Relaxed structures from a DFT study of an adlayer of (CH3)3CN on W(110)

They can include metastable forms and reference structures, such as a clean host or a free molecule. Learned potentials proposed many of the starting structures, and made any amorphous part.

A slab (C20H45N5W100), relaxed in rev-vdW-DF2 with the first 50 atoms held:
170
Lattice="13.7347 0 0 -4.5782 12.9492 0 0 0 25" pbc="T T F"
W 0 0 6
W 2.747 0 6
W 5.494 0 6
W 8.241 0 6
W 10.988 0 6
W -0.916 2.59 6
W 1.831 2.59 6
W 4.578 2.59 6
W 7.325 2.59 6
W 10.072 2.59 6
W -1.831 5.18 6
W 0.916 5.18 6
W 3.663 5.18 6
W 6.41 5.18 6
W 9.156 5.18 6
W -2.747 7.769 6
W 0 7.769 6
W 2.747 7.769 6
W 5.494 7.769 6
W 8.241 7.769 6
W -3.663 10.359 6
W -0.916 10.359 6
W 1.831 10.359 6
W 4.578 10.359 6
W 7.325 10.359 6
W 0.916 1.295 8.243
W 3.663 1.295 8.243
W 6.41 1.295 8.243
W 9.157 1.295 8.243
W 11.903 1.295 8.243
W 0 3.885 8.243
W 2.747 3.885 8.243
W 5.494 3.885 8.243
W 8.241 3.885 8.243
W 10.988 3.885 8.243
W -0.916 6.475 8.243
W 1.831 6.475 8.243
W 4.578 6.475 8.243
W 7.325 6.475 8.243
W 10.072 6.475 8.243
W -1.831 9.064 8.243
W 0.916 9.064 8.243
W 3.663 9.064 8.243
W 6.409 9.064 8.243
W 9.157 9.064 8.243
W -2.747 11.654 8.243
W 0 11.654 8.243
W 2.747 11.654 8.243
W 5.494 11.654 8.243
W 8.241 11.654 8.243
W 2.743 0.014 10.475
W 10.991 0.002 10.489
W -0.91 2.584 10.493
W 1.83 2.592 10.5
W 4.576 2.6 10.494
W 7.33 2.575 10.47
W 10.069 2.604 10.469
W -1.833 5.193 10.493
W 0.919 5.161 10.477
W 3.664 5.191 10.473
W 6.411 5.175 10.491
W 9.147 5.185 10.503
W -2.745 7.776 10.481
W 0.004 7.761 10.49
W 2.742 7.774 10.501
W 5.489 7.785 10.491
W 8.237 7.761 10.482
W 7.333 10.342 10.49
W -3.655 10.352 10.501
W -0.919 10.366 10.49
W 1.83 10.352 10.482
W 4.584 10.366 10.481
W -4.571 12.93 10.472
W 0.917 12.936 10.495
W 3.671 12.943 10.503
W 3.71 1.248 12.649
W 11.918 1.295 12.63
W 6.364 1.352 12.644
W 11.046 3.821 12.633
W 5.468 3.877 12.646
W 4.63 6.408 12.642
W -0.946 6.461 12.635
W 0.039 11.661 12.643
W 8.2 11.714 12.642
W 0.927 1.283 12.71
W 9.157 1.308 12.691
W -0.012 3.91 12.686
W 2.741 3.909 12.718
W 8.238 3.867 12.694
W 1.83 6.477 12.687
W 7.295 6.509 12.68
W 10.052 6.453 12.716
W -1.796 9.019 12.672
W 0.883 9.113 12.675
W 3.663 9.054 12.701
W 6.413 9.063 12.653
W 9.167 9.07 12.702
W 5.535 11.617 12.68
W -2.74 11.662 12.7
W 2.776 11.673 12.719
N 1.392 2.885 13.997
N 8.609 5.487 13.994
N 2.225 8.116 13.978
N -3.137 10.016 13.982
N 4.218 12.635 13.996
H 10.852 0.74 15.526
H 9.499 1.898 15.479
C 1.399 2.906 15.504
H 7.935 3.269 15.477
H 6.572 4.415 15.541
H -0.086 4.528 15.531
H 2.716 4.661 15.541
C 8.534 5.377 15.493
H 1.37 6.035 15.505
H 3.891 6.652 15.525
C 2.213 8.042 15.479
C -3.115 10.088 15.482
H 8.959 11.494 15.545
H -2.263 12.086 15.48
C 4.305 12.744 15.494
H 7.106 1.039 15.64
H 10.318 4.142 15.622
H 0.16 7.327 15.611
H -1.058 10.791 15.611
H 0.663 0.858 15.66
H -0.765 2.899 15.736
H 6.896 6.785 15.736
H 8.489 7.556 15.727
H 10.35 7.936 15.677
H 4.368 8.357 15.689
H -1.698 8.466 15.742
H 8.462 9.791 15.693
H 2.47 10.196 15.664
H 4.336 10.564 15.726
H 5.935 11.324 15.728
H 2.442 1.032 15.75
H 3.549 3.113 15.765
H 10.652 5.88 15.759
H 0.788 9.656 15.753
H 2.188 12.253 15.781
C 9.832 0.935 15.895
C 7.598 4.229 15.899
C 1.167 7.023 15.937
C -2.063 11.106 15.93
C 1.485 1.483 16.048
C 0.09 3.544 15.993
C 2.63 3.671 16.009
C 9.938 5.092 16.039
C 3.601 7.62 15.974
C 1.819 9.405 16.05
C 9.237 10.518 15.984
C 7.486 0.088 16.053
C 7.942 6.67 16.067
C -2.723 8.724 16.051
C 4.891 11.446 16.064
H 9.867 1.024 16.993
H 7.574 4.135 16.997
H 1.173 6.931 17.036
H -2.072 11.214 17.026
H 1.433 1.49 17.149
H 0.116 3.675 17.087
H 2.58 3.805 17.101
H 9.919 5.004 17.137
H 3.607 7.507 17.07
H 1.878 9.396 17.15
H 9.234 10.62 17.081
H 7.516 0.176 17.151
H 7.958 6.641 17.169
H -2.768 8.737 17.152
H 4.88 11.473 17.166

A slab (C20H45N5W100), relaxed in rev-vdW-DF2 with the first 50 atoms held:
170
Lattice="13.7347 0 0 -4.5782 12.9492 0 0 0 25" pbc="T T F"
W 0 0 6
W 2.747 0 6
W 5.494 0 6
W 8.241 0 6
W 10.988 0 6
W -0.916 2.59 6
W 1.831 2.59 6
W 4.578 2.59 6
W 7.325 2.59 6
W 10.072 2.59 6
W -1.831 5.18 6
W 0.916 5.18 6
W 3.663 5.18 6
W 6.41 5.18 6
W 9.156 5.18 6
W -2.747 7.769 6
W 0 7.769 6
W 2.747 7.769 6
W 5.494 7.769 6
W 8.241 7.769 6
W -3.663 10.359 6
W -0.916 10.359 6
W 1.831 10.359 6
W 4.578 10.359 6
W 7.325 10.359 6
W 0.916 1.295 8.243
W 3.663 1.295 8.243
W 6.41 1.295 8.243
W 9.157 1.295 8.243
W 11.903 1.295 8.243
W 0 3.885 8.243
W 2.747 3.885 8.243
W 5.494 3.885 8.243
W 8.241 3.885 8.243
W 10.988 3.885 8.243
W -0.916 6.475 8.243
W 1.831 6.475 8.243
W 4.578 6.475 8.243
W 7.325 6.475 8.243
W 10.072 6.475 8.243
W -1.831 9.064 8.243
W 0.916 9.064 8.243
W 3.663 9.064 8.243
W 6.409 9.064 8.243
W 9.157 9.064 8.243
W -2.747 11.654 8.243
W 0 11.654 8.243
W 2.747 11.654 8.243
W 5.494 11.654 8.243
W 8.241 11.654 8.243
W 5.508 0.004 10.438
W 0.917 5.187 10.449
W 0.008 0.009 10.476
W 1.83 2.605 10.488
W 4.588 2.589 10.486
W 7.333 2.595 10.504
W 10.074 2.588 10.508
W 12.814 2.592 10.505
W -1.826 5.174 10.487
W 3.657 5.182 10.491
W 6.418 5.172 10.488
W 9.165 5.177 10.467
W -0.004 7.769 10.506
W 2.742 7.776 10.52
W 5.478 7.758 10.473
W 8.225 7.771 10.488
W 10.969 7.757 10.454
W -3.66 10.359 10.506
W -0.914 10.355 10.497
W 1.838 10.36 10.509
W 4.583 10.359 10.487
W 7.324 10.358 10.5
W -1.82 12.943 10.493
W 3.665 12.945 10.497
W 6.421 12.931 10.482
W 0.976 1.244 12.639
W 9.227 1.234 12.642
W 3.672 1.294 12.635
W 2.745 3.868 12.633
W -0.906 6.487 12.629
W 7.323 6.493 12.63
W 10.077 6.467 12.619
W 6.391 1.273 12.691
W 11.925 1.322 12.715
W 0.017 3.914 12.688
W 5.462 3.898 12.688
W 8.249 3.862 12.715
W 10.942 3.913 12.697
W 4.634 6.442 12.675
W 1.812 6.474 12.703
W -1.875 9.042 12.691
W 3.633 9.041 12.72
W 9.218 9.028 12.67
W 0.845 9.117 12.724
W 6.411 9.052 12.685
W 2.77 11.632 12.65
W -2.769 11.665 12.688
W 0.044 11.72 12.681
W 5.494 11.651 12.693
W 8.273 11.686 12.697
N 6.83 2.898 13.981
N 12.37 2.989 13.991
N 3.275 7.332 13.994
N -0.739 10.255 13.973
N 6.984 10.612 13.972
H -2.112 12.168 15.33
H 8.642 1.561 15.435
H 8.866 9.264 15.386
H -3.037 10.626 15.428
H 0.033 1.264 15.496
C 6.87 2.833 15.482
C 12.475 3.026 15.491
H -0.307 4.987 15.52
H 2.726 5.109 15.527
C 3.247 7.234 15.494
C -0.883 10.369 15.474
C 7.141 10.594 15.47
H 8.948 11.82 15.468
H 7.113 0.666 15.619
H 0.907 2.813 15.597
H 8.577 4.189 15.633
H 5.046 6.029 15.649
H 1.326 6.214 15.588
H 7.324 8.41 15.61
H 11.023 1.399 15.695
H 4.927 1.85 15.654
H 4.846 3.625 15.709
H 6.999 4.996 15.726
H 11.656 5.043 15.68
H 5.351 7.776 15.677
H -1.972 8.502 15.714
H 1.648 8.655 15.655
H 0.297 12.176 15.7
H 7.434 12.731 15.655
H -0.217 8.298 15.81
H 3.248 9.404 15.752
H 5.14 9.818 15.788
H 1.273 10.698 15.751
C -2.151 11.164 15.795
H 5.237 11.59 15.811
C 7.647 1.584 15.914
C 0.005 2.277 15.932
H 10.343 3.024 15.862
C 2.36 6.065 15.937
C 7.878 9.318 15.888
C 7.95 11.805 15.932
C 5.439 2.751 16.028
C 7.552 4.094 16.027
C -1.176 4.482 15.969
C 4.663 6.993 16.019
C 11.217 2.402 16.101
C 2.662 8.524 16.055
C -1.042 8.968 16.083
C 5.755 10.663 16.112
C 0.314 11.132 16.057
H -2.26 11.306 16.883
H 7.792 1.574 17.007
H 0.04 2.183 17.029
H 2.347 5.995 17.037
H 8.056 9.31 16.976
H 8.076 11.788 17.027
H 5.456 2.721 17.13
H 7.602 4.06 17.127
H -1.072 4.514 17.066
H 4.665 6.972 17.121
H 11.311 2.333 17.196
H 2.603 8.494 17.156
H -1.096 9.035 17.181
H 5.836 10.645 17.211
H 0.259 11.14 17.157

A slab (C20H45N5W100), relaxed in rev-vdW-DF2 with the first 50 atoms held:
170
Lattice="13.7347 0 0 -4.5782 12.9492 0 0 0 25" pbc="T T F"
W 0 0 6
W 2.747 0 6
W 5.494 0 6
W 8.241 0 6
W 10.988 0 6
W -0.916 2.59 6
W 1.831 2.59 6
W 4.578 2.59 6
W 7.325 2.59 6
W 10.072 2.59 6
W -1.831 5.18 6
W 0.916 5.18 6
W 3.663 5.18 6
W 6.41 5.18 6
W 9.156 5.18 6
W -2.747 7.769 6
W 0 7.769 6
W 2.747 7.769 6
W 5.494 7.769 6
W 8.241 7.769 6
W -3.663 10.359 6
W -0.916 10.359 6
W 1.831 10.359 6
W 4.578 10.359 6
W 7.325 10.359 6
W 0.916 1.295 8.243
W 3.663 1.295 8.243
W 6.41 1.295 8.243
W 9.157 1.295 8.243
W 11.903 1.295 8.243
W 0 3.885 8.243
W 2.747 3.885 8.243
W 5.494 3.885 8.243
W 8.241 3.885 8.243
W 10.988 3.885 8.243
W -0.916 6.475 8.243
W 1.831 6.475 8.243
W 4.578 6.475 8.243
W 7.325 6.475 8.243
W 10.072 6.475 8.243
W -1.831 9.064 8.243
W 0.916 9.064 8.243
W 3.663 9.064 8.243
W 6.409 9.064 8.243
W 9.157 9.064 8.243
W -2.747 11.654 8.243
W 0 11.654 8.243
W 2.747 11.654 8.243
W 5.494 11.654 8.243
W 8.241 11.654 8.243
W 5.508 0.003 10.438
W 0.917 5.187 10.449
W 0.009 0.009 10.475
W 1.83 2.605 10.488
W 4.588 2.589 10.486
W 7.333 2.595 10.504
W 10.074 2.588 10.508
W 12.814 2.592 10.505
W -1.826 5.174 10.487
W 3.657 5.181 10.491
W 6.418 5.172 10.488
W 9.165 5.177 10.467
W -0.004 7.769 10.505
W 2.742 7.775 10.52
W 5.478 7.758 10.473
W 8.225 7.771 10.488
W 10.969 7.757 10.454
W -3.66 10.359 10.506
W -0.914 10.355 10.497
W 1.838 10.36 10.509
W 4.583 10.359 10.488
W 7.324 10.358 10.5
W -1.819 12.943 10.493
W 3.666 12.945 10.497
W 6.421 12.931 10.482
W 0.977 1.245 12.639
W 9.227 1.233 12.643
W 3.672 1.294 12.636
W 2.746 3.868 12.633
W -0.906 6.487 12.629
W 7.324 6.493 12.63
W 10.077 6.467 12.619
W 6.391 1.273 12.691
W 11.925 1.322 12.714
W 0.018 3.914 12.688
W 5.463 3.897 12.688
W 8.249 3.862 12.715
W 10.943 3.912 12.698
W 4.634 6.442 12.675
W 1.812 6.475 12.704
W -1.874 9.043 12.691
W 3.634 9.041 12.72
W 9.219 9.028 12.67
W 0.846 9.117 12.724
W 6.411 9.052 12.685
W 2.771 11.631 12.65
W -2.769 11.666 12.687
W 0.044 11.719 12.681
W 5.495 11.65 12.693
W 8.274 11.687 12.697
N 6.831 2.897 13.981
N 12.371 2.988 13.991
N 3.276 7.331 13.994
N -0.732 10.25 13.973
N 6.987 10.61 13.972
H -2.112 12.156 15.326
H 8.643 1.558 15.433
H 8.872 9.26 15.379
H -3.029 10.61 15.435
H 0.038 1.263 15.493
C 6.872 2.83 15.481
C 12.477 3.023 15.491
H -0.306 4.985 15.521
H 2.723 5.11 15.528
C 3.253 7.231 15.494
C -0.874 10.362 15.474
C 7.149 10.591 15.47
H 8.957 11.817 15.462
H 7.115 0.663 15.616
H 0.91 2.813 15.596
H 8.581 4.185 15.634
H 5.048 6.02 15.639
H 1.328 6.219 15.593
H 7.33 8.408 15.61
H 11.027 1.395 15.693
H 4.929 1.848 15.655
H 4.849 3.623 15.71
H 7.003 4.994 15.728
H 11.658 5.04 15.682
H 5.36 7.766 15.674
H -1.958 8.493 15.716
H 1.66 8.659 15.67
H 3.263 9.401 15.75
H 1.281 10.699 15.748
H 0.299 12.174 15.699
H 7.444 12.728 15.656
H -0.203 8.293 15.805
H 5.15 9.814 15.795
C -2.145 11.154 15.796
H 5.245 11.587 15.816
C 7.649 1.581 15.912
C 0.009 2.275 15.93
H 10.346 3.018 15.864
C 2.362 6.066 15.94
C 7.887 9.315 15.885
C 7.961 11.802 15.93
C 5.441 2.749 16.029
C 7.555 4.091 16.028
C -1.174 4.479 15.971
C 4.67 6.984 16.015
C 11.221 2.397 16.101
C 2.677 8.524 16.06
C -1.028 8.961 16.082
C 5.765 10.66 16.116
C 0.321 11.13 16.055
H -2.25 11.3 16.884
H 7.793 1.569 17.005
H 0.044 2.179 17.027
H 2.352 5.995 17.04
H 8.07 9.307 16.972
H 8.091 11.783 17.025
H 5.458 2.718 17.13
H 7.605 4.055 17.128
H -1.071 4.51 17.067
H 4.675 6.958 17.116
H 11.316 2.326 17.196
H 2.629 8.495 17.161
H -1.078 9.027 17.18
H 5.85 10.644 17.215
H 0.267 11.138 17.156

A slab (C20H45N5W100), relaxed in rev-vdW-DF2 with the first 50 atoms held:
170
Lattice="13.7347 0 0 -4.5782 12.9492 0 0 0 25" pbc="T T F"
W 0 0 6
W 2.747 0 6
W 5.494 0 6
W 8.241 0 6
W 10.988 0 6
W -0.916 2.59 6
W 1.831 2.59 6
W 4.578 2.59 6
W 7.325 2.59 6
W 10.072 2.59 6
W -1.831 5.18 6
W 0.916 5.18 6
W 3.663 5.18 6
W 6.41 5.18 6
W 9.156 5.18 6
W -2.747 7.769 6
W 0 7.769 6
W 2.747 7.769 6
W 5.494 7.769 6
W 8.241 7.769 6
W -3.663 10.359 6
W -0.916 10.359 6
W 1.831 10.359 6
W 4.578 10.359 6
W 7.325 10.359 6
W 0.916 1.295 8.243
W 3.663 1.295 8.243
W 6.41 1.295 8.243
W 9.157 1.295 8.243
W 11.903 1.295 8.243
W 0 3.885 8.243
W 2.747 3.885 8.243
W 5.494 3.885 8.243
W 8.241 3.885 8.243
W 10.988 3.885 8.243
W -0.916 6.475 8.243
W 1.831 6.475 8.243
W 4.578 6.475 8.243
W 7.325 6.475 8.243
W 10.072 6.475 8.243
W -1.831 9.064 8.243
W 0.916 9.064 8.243
W 3.663 9.064 8.243
W 6.409 9.064 8.243
W 9.157 9.064 8.243
W -2.747 11.654 8.243
W 0 11.654 8.243
W 2.747 11.654 8.243
W 5.494 11.654 8.243
W 8.241 11.654 8.243
W 5.508 0.004 10.438
W 0.917 5.187 10.448
W 0.008 0.009 10.476
W 1.83 2.605 10.488
W 4.588 2.589 10.486
W 7.333 2.595 10.504
W 10.074 2.588 10.508
W 12.814 2.592 10.505
W -1.826 5.174 10.487
W 3.657 5.182 10.491
W 6.418 5.172 10.488
W 9.165 5.177 10.467
W -0.004 7.769 10.505
W 2.742 7.776 10.52
W 5.478 7.758 10.474
W 8.225 7.771 10.488
W 10.969 7.758 10.454
W -3.66 10.359 10.506
W -0.914 10.355 10.497
W 1.838 10.36 10.509
W 4.582 10.359 10.487
W 7.324 10.358 10.5
W -1.82 12.943 10.493
W 3.665 12.946 10.497
W 6.42 12.931 10.482
W 0.976 1.245 12.639
W 9.227 1.234 12.643
W 3.672 1.294 12.635
W 2.745 3.868 12.633
W -0.906 6.487 12.629
W 7.324 6.494 12.63
W 10.077 6.466 12.619
W 6.39 1.273 12.691
W 11.925 1.322 12.714
W 0.017 3.914 12.688
W 5.462 3.898 12.688
W 8.249 3.863 12.715
W 10.942 3.913 12.698
W 4.634 6.442 12.675
W 1.811 6.475 12.703
W -1.874 9.043 12.691
W 3.633 9.041 12.72
W 9.219 9.027 12.67
W 0.845 9.117 12.726
W 6.411 9.053 12.685
W 2.77 11.632 12.65
W -2.771 11.667 12.687
W 0.043 11.719 12.681
W 5.493 11.652 12.693
W 8.272 11.686 12.697
N 6.832 2.897 13.981
N 12.371 2.988 13.991
N 3.275 7.331 13.993
N -0.731 10.25 13.974
N 6.979 10.615 13.972
H -2.109 12.169 15.318
H 8.647 1.565 15.432
H 8.862 9.269 15.384
H -3.036 10.628 15.418
H 0.029 1.26 15.496
C 6.872 2.831 15.481
C 12.477 3.026 15.491
H -0.297 4.982 15.516
H 2.723 5.108 15.524
C 3.244 7.232 15.493
C -0.882 10.368 15.474
C 7.135 10.595 15.47
H 8.941 11.824 15.471
H 7.122 0.666 15.618
H 0.909 2.806 15.596
H 8.575 4.193 15.633
H 1.324 6.213 15.584
H 7.322 8.412 15.609
H 11.02 1.405 15.698
H 4.932 1.843 15.654
H 4.846 3.617 15.71
H 6.995 4.995 15.726
H 11.667 5.047 15.679
H 5.043 6.027 15.651
H 5.349 7.773 15.68
H -1.973 8.503 15.713
H 1.646 8.654 15.651
H 0.299 12.174 15.698
H 7.425 12.733 15.654
H -0.219 8.298 15.821
H 3.246 9.402 15.755
H 5.135 9.815 15.783
H 1.273 10.695 15.761
C -2.151 11.166 15.787
H 5.229 11.588 15.813
C 7.653 1.585 15.913
C 0.005 2.273 15.931
H 10.346 3.032 15.863
C 2.357 6.063 15.935
C 7.875 9.321 15.887
C 7.942 11.808 15.934
C 5.441 2.745 16.029
C 7.55 4.095 16.027
C -1.167 4.482 15.968
C 4.661 6.991 16.021
C 11.217 2.408 16.102
C 2.659 8.522 16.055
C -1.046 8.97 16.086
C 5.749 10.66 16.111
C 0.313 11.133 16.06
H -2.265 11.312 16.873
H 7.8 1.575 17.005
H 0.04 2.178 17.028
H 2.343 5.992 17.035
H 8.054 9.313 16.975
H 8.064 11.792 17.029
H 5.459 2.714 17.13
H 7.6 4.06 17.127
H -1.061 4.514 17.064
H 4.66 6.97 17.123
H 11.312 2.34 17.198
H 2.595 8.49 17.155
H -1.106 9.04 17.184
H 5.829 10.638 17.21
H 0.252 11.146 17.16

A slab (C24H54N6W100), relaxed in rev-vdW-DF2 with the first 50 atoms held:
184
Lattice="13.7347 0 0 -4.5782 12.9492 0 0 0 25" pbc="T T F"
W 0 0 6
W 2.747 0 6
W 5.494 0 6
W 8.241 0 6
W 10.988 0 6
W -0.916 2.59 6
W 1.831 2.59 6
W 4.578 2.59 6
W 7.325 2.59 6
W 10.072 2.59 6
W -1.831 5.18 6
W 0.916 5.18 6
W 3.663 5.18 6
W 6.41 5.18 6
W 9.156 5.18 6
W -2.747 7.769 6
W 0 7.769 6
W 2.747 7.769 6
W 5.494 7.769 6
W 8.241 7.769 6
W -3.663 10.359 6
W -0.916 10.359 6
W 1.831 10.359 6
W 4.578 10.359 6
W 7.325 10.359 6
W 0.916 1.295 8.243
W 3.663 1.295 8.243
W 6.41 1.295 8.243
W 9.157 1.295 8.243
W 11.903 1.295 8.243
W 0 3.885 8.243
W 2.747 3.885 8.243
W 5.494 3.885 8.243
W 8.241 3.885 8.243
W 10.988 3.885 8.243
W -0.916 6.475 8.243
W 1.831 6.475 8.243
W 4.578 6.475 8.243
W 7.325 6.475 8.243
W 10.072 6.475 8.243
W -1.831 9.064 8.243
W 0.916 9.064 8.243
W 3.663 9.064 8.243
W 6.409 9.064 8.243
W 9.157 9.064 8.243
W -2.747 11.654 8.243
W 0 11.654 8.243
W 2.747 11.654 8.243
W 5.494 11.654 8.243
W 8.241 11.654 8.243
W 3.668 12.939 10.448
W 9.154 12.948 10.441
W 2.74 0.003 10.49
W 5.496 0 10.494
W -0.915 2.594 10.496
W 1.839 2.589 10.499
W 4.571 2.581 10.482
W 7.322 2.584 10.502
W 10.065 2.595 10.502
W -1.823 5.194 10.469
W 0.935 5.175 10.485
W 3.675 5.181 10.474
W 6.416 5.175 10.511
W 9.151 5.176 10.495
W 5.5 7.749 10.472
W -2.743 7.771 10.507
W -0.002 7.772 10.479
W 2.733 7.771 10.485
W 8.248 7.761 10.485
W -3.656 10.367 10.498
W -0.909 10.367 10.481
W 1.823 10.363 10.505
W 4.58 10.359 10.493
W 7.324 10.352 10.499
W 6.41 12.948 10.498
W 6.397 1.323 12.625
W 1.843 6.474 12.641
W 3.723 9.017 12.627
W 9.135 9.05 12.65
W -2.756 11.615 12.64
W 0.9 1.243 12.678
W 9.147 1.243 12.683
W 3.691 1.285 12.696
W 11.975 1.255 12.657
W -0.066 3.916 12.65
W 2.741 3.879 12.693
W 5.512 3.886 12.694
W 8.299 3.857 12.723
W 11.013 3.885 12.687
W -0.865 6.451 12.658
W 4.547 6.492 12.669
W 7.346 6.456 12.726
W 10.074 6.474 12.715
W -1.827 9.053 12.705
W 0.934 9.088 12.713
W 6.4 9.061 12.677
W -0.052 11.685 12.678
W 2.77 11.672 12.694
W 5.457 11.667 12.7
W 8.238 11.675 12.702
N 2.221 2.271 13.974
N 9.757 2.817 13.989
N 5.889 5.547 13.991
N -2.205 7.398 13.993
N 6.879 10.682 13.99
N 1.35 10.761 13.983
H 11.592 1.164 14.949
H 0.203 3.495 15.193
H 8.259 8.799 15.172
H 9.05 0.588 15.343
H 0.275 0.875 15.312
H 12.12 2.82 15.411
H 5.558 3.288 15.425
H 5.491 8.872 15.386
C 1.966 2.252 15.459
C 9.978 2.543 15.456
H 7.237 3.802 15.521
H -1.253 5.345 15.536
H 3.689 5.262 15.541
C 5.866 5.457 15.489
H 9.832 6.182 15.513
H -0.036 6.636 15.484
C -2.098 7.362 15.496
C 6.961 10.497 15.478
C 1.42 10.871 15.484
H -0.787 10.956 15.544
H 3.462 11.638 15.47
H 2.2 12.891 15.499
H 1.835 0.077 15.631
C 11.402 2.025 15.631
H -0.748 9.026 15.55
H 9.118 10.319 15.574
H 1.66 4.409 15.652
H 7.903 6.146 15.683
H 2.824 9.235 15.72
H -2.456 9.489 15.735
H 3.984 1.543 15.847
H 7.938 1.878 15.843
C 1.114 3.47 15.825
H 4.272 6.916 15.77
H 6.694 7.433 15.832
H 1.14 8.704 15.765
C 8.227 9.711 15.797
H 0.029 12.494 15.82
C 1.228 0.968 15.859
C 8.967 1.508 15.944
C 6.226 4.027 15.889
C -1.017 6.353 15.905
H 4.836 10.428 15.895
C 2.477 11.898 15.885
H 7.933 12.393 15.862
H 10.697 4.484 16.044
C 4.481 5.861 16.01
C -1.7 8.735 16.005
C 5.709 9.771 15.983
C 0.083 11.414 16.023
H 6.15 12.434 15.993
H 3.751 3.287 16.118
C 6.913 6.392 16.085
C 10.293 6.983 16.101
H 9.616 7.838 16.091
C 1.818 9.512 16.074
C 3.285 2.305 16.225
H 8.931 4.327 16.177
C 7.046 11.838 16.194
C 9.882 3.803 16.305
H 11.577 1.652 16.653
H 1.007 0.98 16.939
H 0.788 3.43 16.878
H 8.258 9.407 16.856
H 9.149 1.256 17.001
H 6.208 3.896 16.984
H -0.928 6.32 17.004
H 5.825 9.484 17.041
H 2.558 11.96 16.984
H 4.433 5.734 17.104
H 10.404 6.642 17.143
H -1.578 8.733 17.102
H 0.016 11.263 17.113
H 6.941 6.297 17.183
H 1.835 9.557 17.175
H 3.109 2.121 17.297
H 7.121 11.677 17.282
H 9.986 3.539 17.37

A slab (C24H54N6W100), relaxed in rev-vdW-DF2 with the first 50 atoms held:
184
Lattice="13.7347 0 0 -4.5782 12.9492 0 0 0 25" pbc="T T F"
W 0 0 6
W 2.747 0 6
W 5.494 0 6
W 8.241 0 6
W 10.988 0 6
W -0.916 2.59 6
W 1.831 2.59 6
W 4.578 2.59 6
W 7.325 2.59 6
W 10.072 2.59 6
W -1.831 5.18 6
W 0.916 5.18 6
W 3.663 5.18 6
W 6.41 5.18 6
W 9.156 5.18 6
W -2.747 7.769 6
W 0 7.769 6
W 2.747 7.769 6
W 5.494 7.769 6
W 8.241 7.769 6
W -3.663 10.359 6
W -0.916 10.359 6
W 1.831 10.359 6
W 4.578 10.359 6
W 7.325 10.359 6
W 0.916 1.295 8.243
W 3.663 1.295 8.243
W 6.41 1.295 8.243
W 9.157 1.295 8.243
W 11.903 1.295 8.243
W 0 3.885 8.243
W 2.747 3.885 8.243
W 5.494 3.885 8.243
W 8.241 3.885 8.243
W 10.988 3.885 8.243
W -0.916 6.475 8.243
W 1.831 6.475 8.243
W 4.578 6.475 8.243
W 7.325 6.475 8.243
W 10.072 6.475 8.243
W -1.831 9.064 8.243
W 0.916 9.064 8.243
W 3.663 9.064 8.243
W 6.409 9.064 8.243
W 9.157 9.064 8.243
W -2.747 11.654 8.243
W 0 11.654 8.243
W 2.747 11.654 8.243
W 5.494 11.654 8.243
W 8.241 11.654 8.243
W 3.669 12.939 10.448
W 9.154 12.948 10.441
W 2.74 0.003 10.49
W 5.497 0 10.494
W -0.915 2.594 10.496
W 1.84 2.588 10.499
W 4.571 2.581 10.482
W 7.323 2.584 10.502
W 10.066 2.595 10.502
W -1.822 5.193 10.469
W 0.935 5.174 10.485
W 3.675 5.181 10.474
W 6.416 5.175 10.511
W 9.152 5.176 10.495
W 5.5 7.749 10.471
W -2.743 7.771 10.507
W -0.002 7.772 10.479
W 2.734 7.77 10.485
W 8.248 7.761 10.485
W -3.656 10.367 10.498
W -0.908 10.367 10.481
W 1.823 10.363 10.505
W 4.581 10.359 10.493
W 7.324 10.352 10.499
W 6.411 12.948 10.498
W 6.398 1.323 12.625
W -0.066 3.915 12.65
W 1.843 6.473 12.64
W 3.723 9.017 12.627
W -2.755 11.615 12.64
W 0.901 1.243 12.678
W 9.148 1.242 12.683
W 3.692 1.284 12.695
W 11.976 1.255 12.657
W 2.742 3.878 12.693
W 5.512 3.886 12.694
W 8.3 3.857 12.724
W 11.014 3.885 12.687
W -0.864 6.45 12.657
W 4.548 6.492 12.669
W 7.347 6.455 12.726
W 10.075 6.474 12.715
W 9.135 9.05 12.65
W -1.827 9.053 12.706
W 0.935 9.087 12.712
W 6.4 9.06 12.678
W -0.05 11.684 12.679
W 2.771 11.672 12.693
W 5.459 11.666 12.7
W 8.239 11.675 12.702
N 2.223 2.269 13.974
N 9.758 2.816 13.989
N 5.89 5.546 13.99
N -2.202 7.396 13.994
N 6.883 10.68 13.99
N 1.354 10.758 13.983
H 11.596 1.163 14.948
H 0.209 3.485 15.204
H 8.264 8.795 15.169
H 9.056 0.586 15.344
H 0.284 0.866 15.314
H 12.124 2.821 15.406
H 5.566 3.286 15.424
H 5.496 8.874 15.388
C 1.974 2.244 15.46
C 9.982 2.542 15.456
H 7.243 3.803 15.518
H -1.251 5.337 15.531
H 3.693 5.257 15.542
C 5.87 5.456 15.489
H 9.833 6.185 15.518
H -0.031 6.625 15.479
C -2.091 7.357 15.496
H -0.736 9.016 15.548
C 6.97 10.496 15.477
C 1.43 10.865 15.483
H 3.471 11.635 15.462
H 2.207 12.886 15.501
H 1.847 0.068 15.622
C 11.406 2.025 15.629
H 9.128 10.315 15.564
H -0.776 10.949 15.551
H 1.665 4.399 15.665
H 7.905 6.147 15.681
H 2.838 9.23 15.705
H -2.442 9.484 15.74
H 3.995 1.537 15.837
H 7.944 1.875 15.845
C 1.121 3.458 15.835
H 4.273 6.912 15.773
H 6.695 7.432 15.83
H 1.155 8.697 15.762
C 8.237 9.709 15.792
H 0.04 12.485 15.835
C 1.239 0.957 15.857
C 8.973 1.506 15.945
C 6.233 4.026 15.887
C -1.012 6.344 15.902
H 4.847 10.43 15.909
C 2.487 11.893 15.883
H 7.944 12.392 15.857
H 10.699 4.484 16.041
C 4.485 5.857 16.011
C -1.686 8.728 16.006
C 5.72 9.771 15.988
C 0.096 11.404 16.03
H 6.161 12.433 15.996
H 3.759 3.279 16.115
C 6.915 6.392 16.083
C 10.3 6.982 16.105
H 9.628 7.84 16.102
C 1.834 9.505 16.067
C 3.296 2.296 16.221
H 8.934 4.324 16.182
C 7.058 11.837 16.193
C 9.887 3.801 16.305
H 11.585 1.654 16.651
H 1.023 0.964 16.939
H 0.798 3.413 16.888
H 8.272 9.408 16.852
H 9.156 1.254 17.002
H 6.216 3.894 16.982
H -0.921 6.308 17
H 5.842 9.479 17.043
H 2.574 11.951 16.981
H 4.437 5.729 17.105
H 10.414 6.638 17.146
H -1.56 8.723 17.102
H 0.032 11.246 17.119
H 6.945 6.298 17.182
H 1.86 9.548 17.169
H 3.125 2.108 17.293
H 7.138 11.676 17.281
H 9.996 3.537 17.37
